Relaxed structures: P4/mmm FePd(001) on I4/mmm In(110)

8 cells of FePd(001) on 5 of In(110), with [1-10] along [3-3-1]; the film is strained by −2.3% and −3.2% in the plane and +3.0% along its normal. The learned potential PET-MAD placed the film on the substrate, for up to three pairs of terminations. DFT then relaxed up to 6 Å on each side of the interface, with the rest of the substrate held and the rest of the film rigid, and the same atoms of each slab alone.

The interface (32 Fe, 25 In and 32 Pd atoms), relaxed in r2SCAN+rVV10:
89
Lattice="3.2605 6.6448 0 -6.6761 3.3224 0 0 0 38.4" pbc="T T F"
In -6.675 3.321 6.706
In -3.352 3.321 6.706
In -0.03 3.321 6.706
In -3.383 6.644 6.706
In -0.061 6.643 6.706
In -1.676 1.656 9.042
In -5.029 4.978 9.042
In -1.707 4.978 9.042
In 1.616 4.978 9.042
In -1.738 8.301 9.042
In 0 0 11.377
In -3.354 3.322 11.377
In -0.031 3.322 11.377
In -3.385 6.645 11.377
In -0.062 6.645 11.377
In -5.217 4.959 13.792
In -1.625 8.289 13.83
In -1.645 1.875 13.99
In 1.606 5.058 13.982
In -1.91 5.164 14.038
In -3.408 2.983 16.419
In -0.475 3.859 16.409
In -4.283 5.856 16.454
In 0.839 6.767 16.458
In -3.012 8.69 16.464
Fe -1.632 2.115 18.485
Fe -5.131 3.831 18.485
Fe -2.525 4.717 18.475
Fe -0.97 7.867 18.486
Fe 0.779 2.967 18.611
Fe -0.082 5.453 18.62
Fe 2.399 6.306 18.638
Fe -3.414 7.13 18.636
Pd -3.38 2.974 20.361
Pd -0.907 3.799 20.45
Pd -4.23 5.452 20.45
Pd -0.041 1.315 20.475
Pd 1.587 4.633 20.491
Pd -1.749 6.294 20.476
Pd 0.729 7.139 20.451
Pd -2.591 8.792 20.458
Fe -1.727 2.151 22.364
Fe 0.772 2.973 22.375
Fe -5.033 3.798 22.366
Fe -2.573 4.618 22.363
Fe -0.083 5.469 22.375
Fe 2.403 6.3 22.374
Fe -3.417 7.125 22.375
Fe -0.926 7.975 22.364
Pd -0.042 1.315 24.286
Pd -3.38 2.976 24.286
Pd -0.896 3.807 24.286
Pd 1.588 4.637 24.286
Pd -4.234 5.468 24.286
Pd -1.75 6.298 24.286
Pd 0.734 7.129 24.286
Pd -2.604 8.79 24.286
Fe -1.711 2.145 26.202
Fe 0.773 2.976 26.202
Fe -5.049 3.806 26.202
Fe -2.565 4.637 26.202
Fe -0.081 5.468 26.202
Fe 2.403 6.298 26.202
Fe -3.419 7.129 26.202
Fe -0.935 7.959 26.202
Pd -0.042 1.315 28.119
Pd -3.38 2.976 28.119
Pd -0.896 3.807 28.119
Pd 1.588 4.637 28.119
Pd -4.234 5.468 28.119
Pd -1.75 6.298 28.119
Pd 0.734 7.129 28.119
Pd -2.604 8.79 28.119
Fe -1.711 2.145 30.035
Fe 0.773 2.976 30.035
Fe -5.049 3.806 30.035
Fe -2.565 4.637 30.035
Fe -0.081 5.468 30.035
Fe 2.403 6.298 30.035
Fe -3.419 7.129 30.035
Fe -0.935 7.959 30.035
Pd -0.042 1.315 31.951
Pd -3.38 2.976 31.951
Pd -0.896 3.807 31.951
Pd 1.588 4.637 31.951
Pd -4.234 5.468 31.951
Pd -1.75 6.298 31.951
Pd 0.734 7.129 31.951
Pd -2.604 8.79 31.951

The strained slab of P4/mmm FePd(001) alone (32 Fe and 32 Pd atoms), relaxed in r2SCAN+rVV10:
64
Lattice="3.2605 6.6448 0 -6.6761 3.3224 0 0 0 26.88" pbc="T T F"
Fe -1.719 2.18 6.742
Fe 0.765 3.01 6.742
Fe -5.057 3.841 6.742
Fe -2.573 4.672 6.742
Fe -0.089 5.502 6.742
Fe 2.395 6.333 6.742
Fe -3.427 7.163 6.742
Fe -0.943 7.994 6.742
Pd -0.05 1.349 8.637
Pd -3.388 3.01 8.637
Pd -0.904 3.841 8.637
Pd 1.58 4.672 8.637
Pd -4.242 5.502 8.637
Pd -1.758 6.333 8.637
Pd 0.726 7.163 8.637
Pd -2.612 8.825 8.637
Fe -1.719 2.18 10.562
Fe 0.765 3.01 10.562
Fe -5.057 3.841 10.562
Fe -2.573 4.672 10.562
Fe -0.089 5.502 10.562
Fe 2.395 6.333 10.562
Fe -3.427 7.163 10.562
Fe -0.943 7.994 10.562
Pd -0.05 1.349 12.482
Pd -3.388 3.01 12.482
Pd -0.904 3.841 12.482
Pd 1.58 4.672 12.482
Pd -4.242 5.502 12.482
Pd -1.758 6.333 12.482
Pd 0.726 7.163 12.482
Pd -2.612 8.825 12.482
Fe -1.719 2.18 14.398
Fe 0.765 3.01 14.398
Fe -5.057 3.841 14.398
Fe -2.573 4.672 14.398
Fe -0.089 5.502 14.398
Fe 2.395 6.333 14.398
Fe -3.427 7.163 14.398
Fe -0.943 7.994 14.398
Pd -0.05 1.349 16.314
Pd -3.388 3.01 16.314
Pd -0.904 3.841 16.314
Pd 1.58 4.672 16.314
Pd -4.242 5.502 16.314
Pd -1.758 6.333 16.314
Pd 0.726 7.163 16.314
Pd -2.612 8.825 16.314
Fe -1.719 2.18 18.231
Fe 0.765 3.01 18.231
Fe -5.057 3.841 18.231
Fe -2.573 4.672 18.231
Fe -0.089 5.502 18.231
Fe 2.395 6.333 18.231
Fe -3.427 7.163 18.231
Fe -0.943 7.994 18.231
Pd -0.05 1.349 20.147
Pd -3.388 3.01 20.147
Pd -0.904 3.841 20.147
Pd 1.58 4.672 20.147
Pd -4.242 5.502 20.147
Pd -1.758 6.333 20.147
Pd 0.726 7.163 20.147
Pd -2.612 8.825 20.147

The interface (32 Fe, 25 In and 32 Pd atoms), relaxed in r2SCAN+rVV10:
89
Lattice="3.2605 6.6448 0 -6.6761 3.3224 0 0 0 38.4" pbc="T T F"
In -6.675 3.321 6.7
In -3.352 3.321 6.7
In -0.03 3.321 6.7
In -3.383 6.644 6.7
In -0.061 6.643 6.7
In -1.676 1.656 9.036
In -5.029 4.978 9.036
In -1.707 4.978 9.036
In 1.616 4.978 9.036
In -1.738 8.301 9.036
In 0 0 11.371
In -3.354 3.322 11.371
In -0.031 3.322 11.371
In -3.385 6.645 11.371
In -0.062 6.645 11.371
In -1.63 8.428 13.837
In -1.822 1.476 13.942
In 1.747 4.815 13.894
In -5.197 5.07 13.893
In -1.709 4.973 14.004
In -6.584 3.371 16.332
In -0.811 2.936 16.435
In -3.711 4.268 16.444
In 0.458 5.852 16.433
In -2.429 7.15 16.447
Pd -1.601 0.893 18.41
Pd -4.896 2.559 18.416
Pd -5.773 5.075 18.413
Pd -4.143 8.344 18.415
Pd -2.417 3.376 18.623
Pd 0.056 4.237 18.62
Pd -3.295 5.86 18.633
Pd -0.821 6.72 18.625
Fe -6.589 3.387 20.338
Fe -3.248 1.724 20.422
Fe -0.741 2.509 20.421
Fe -4.145 4.192 20.425
Fe 0.907 5.903 20.423
Fe -4.959 6.71 20.419
Fe -2.496 7.587 20.425
Fe -1.617 5.047 20.474
Pd -1.575 0.893 22.321
Pd -4.923 2.558 22.321
Pd -2.434 3.382 22.325
Pd 0.054 4.216 22.324
Pd -5.774 5.042 22.319
Pd -3.292 5.88 22.325
Pd -0.803 6.713 22.326
Pd -4.14 8.376 22.32
Fe -3.249 1.725 24.233
Fe -0.765 2.556 24.233
Fe -6.587 3.386 24.233
Fe -4.103 4.217 24.233
Fe -1.619 5.048 24.233
Fe 0.865 5.878 24.233
Fe -4.957 6.709 24.233
Fe -2.473 7.539 24.233
Pd -1.58 0.895 26.149
Pd -4.918 2.556 26.149
Pd -2.434 3.386 26.149
Pd 0.05 4.217 26.149
Pd -5.772 5.048 26.149
Pd -3.288 5.878 26.149
Pd -0.804 6.709 26.149
Pd -4.142 8.37 26.149
Fe -3.249 1.725 28.065
Fe -0.765 2.556 28.065
Fe -6.587 3.386 28.065
Fe -4.103 4.217 28.065
Fe -1.619 5.048 28.065
Fe 0.865 5.878 28.065
Fe -4.957 6.709 28.065
Fe -2.473 7.539 28.065
Pd -1.58 0.895 29.981
Pd -4.918 2.556 29.981
Pd -2.434 3.386 29.981
Pd 0.05 4.217 29.981
Pd -5.772 5.048 29.981
Pd -3.288 5.878 29.981
Pd -0.804 6.709 29.981
Pd -4.142 8.37 29.981
Fe -3.249 1.725 31.898
Fe -0.765 2.556 31.898
Fe -6.587 3.386 31.898
Fe -4.103 4.217 31.898
Fe -1.619 5.048 31.898
Fe 0.865 5.878 31.898
Fe -4.957 6.709 31.898
Fe -2.473 7.539 31.898

The strained slab of P4/mmm FePd(001) alone (32 Fe and 32 Pd atoms), relaxed in r2SCAN+rVV10:
64
Lattice="3.2605 6.6448 0 -6.6761 3.3224 0 0 0 26.88" pbc="T T F"
Pd -1.577 0.892 6.802
Pd -4.916 2.553 6.802
Pd -2.431 3.383 6.802
Pd 0.053 4.214 6.802
Pd -5.77 5.045 6.802
Pd -3.285 5.875 6.802
Pd -0.801 6.706 6.802
Pd -4.139 8.367 6.802
Fe -3.246 1.722 8.64
Fe -0.762 2.553 8.64
Fe -6.585 3.384 8.64
Fe -4.1 4.214 8.64
Fe -1.616 5.045 8.64
Fe 0.868 5.875 8.64
Fe -4.954 6.706 8.64
Fe -2.47 7.536 8.64
Pd -1.577 0.892 10.57
Pd -4.915 2.553 10.57
Pd -2.431 3.383 10.57
Pd 0.053 4.214 10.57
Pd -5.769 5.045 10.57
Pd -3.285 5.875 10.57
Pd -0.801 6.706 10.57
Pd -4.139 8.367 10.57
Fe -3.247 1.722 12.482
Fe -0.762 2.553 12.482
Fe -6.585 3.384 12.482
Fe -4.1 4.214 12.482
Fe -1.616 5.045 12.482
Fe 0.868 5.875 12.482
Fe -4.954 6.706 12.482
Fe -2.47 7.536 12.482
Pd -1.578 0.892 14.398
Pd -4.916 2.553 14.398
Pd -2.431 3.384 14.398
Pd 0.053 4.214 14.398
Pd -5.77 5.045 14.398
Pd -3.285 5.875 14.398
Pd -0.801 6.706 14.398
Pd -4.139 8.367 14.398
Fe -3.247 1.722 16.314
Fe -0.762 2.553 16.314
Fe -6.585 3.384 16.314
Fe -4.1 4.214 16.314
Fe -1.616 5.045 16.314
Fe 0.868 5.875 16.314
Fe -4.954 6.706 16.314
Fe -2.47 7.536 16.314
Pd -1.578 0.892 18.231
Pd -4.916 2.553 18.231
Pd -2.431 3.384 18.231
Pd 0.053 4.214 18.231
Pd -5.77 5.045 18.231
Pd -3.285 5.875 18.231
Pd -0.801 6.706 18.231
Pd -4.139 8.367 18.231
Fe -3.247 1.722 20.147
Fe -0.762 2.553 20.147
Fe -6.585 3.384 20.147
Fe -4.1 4.214 20.147
Fe -1.616 5.045 20.147
Fe 0.868 5.875 20.147
Fe -4.954 6.706 20.147
Fe -2.47 7.536 20.147
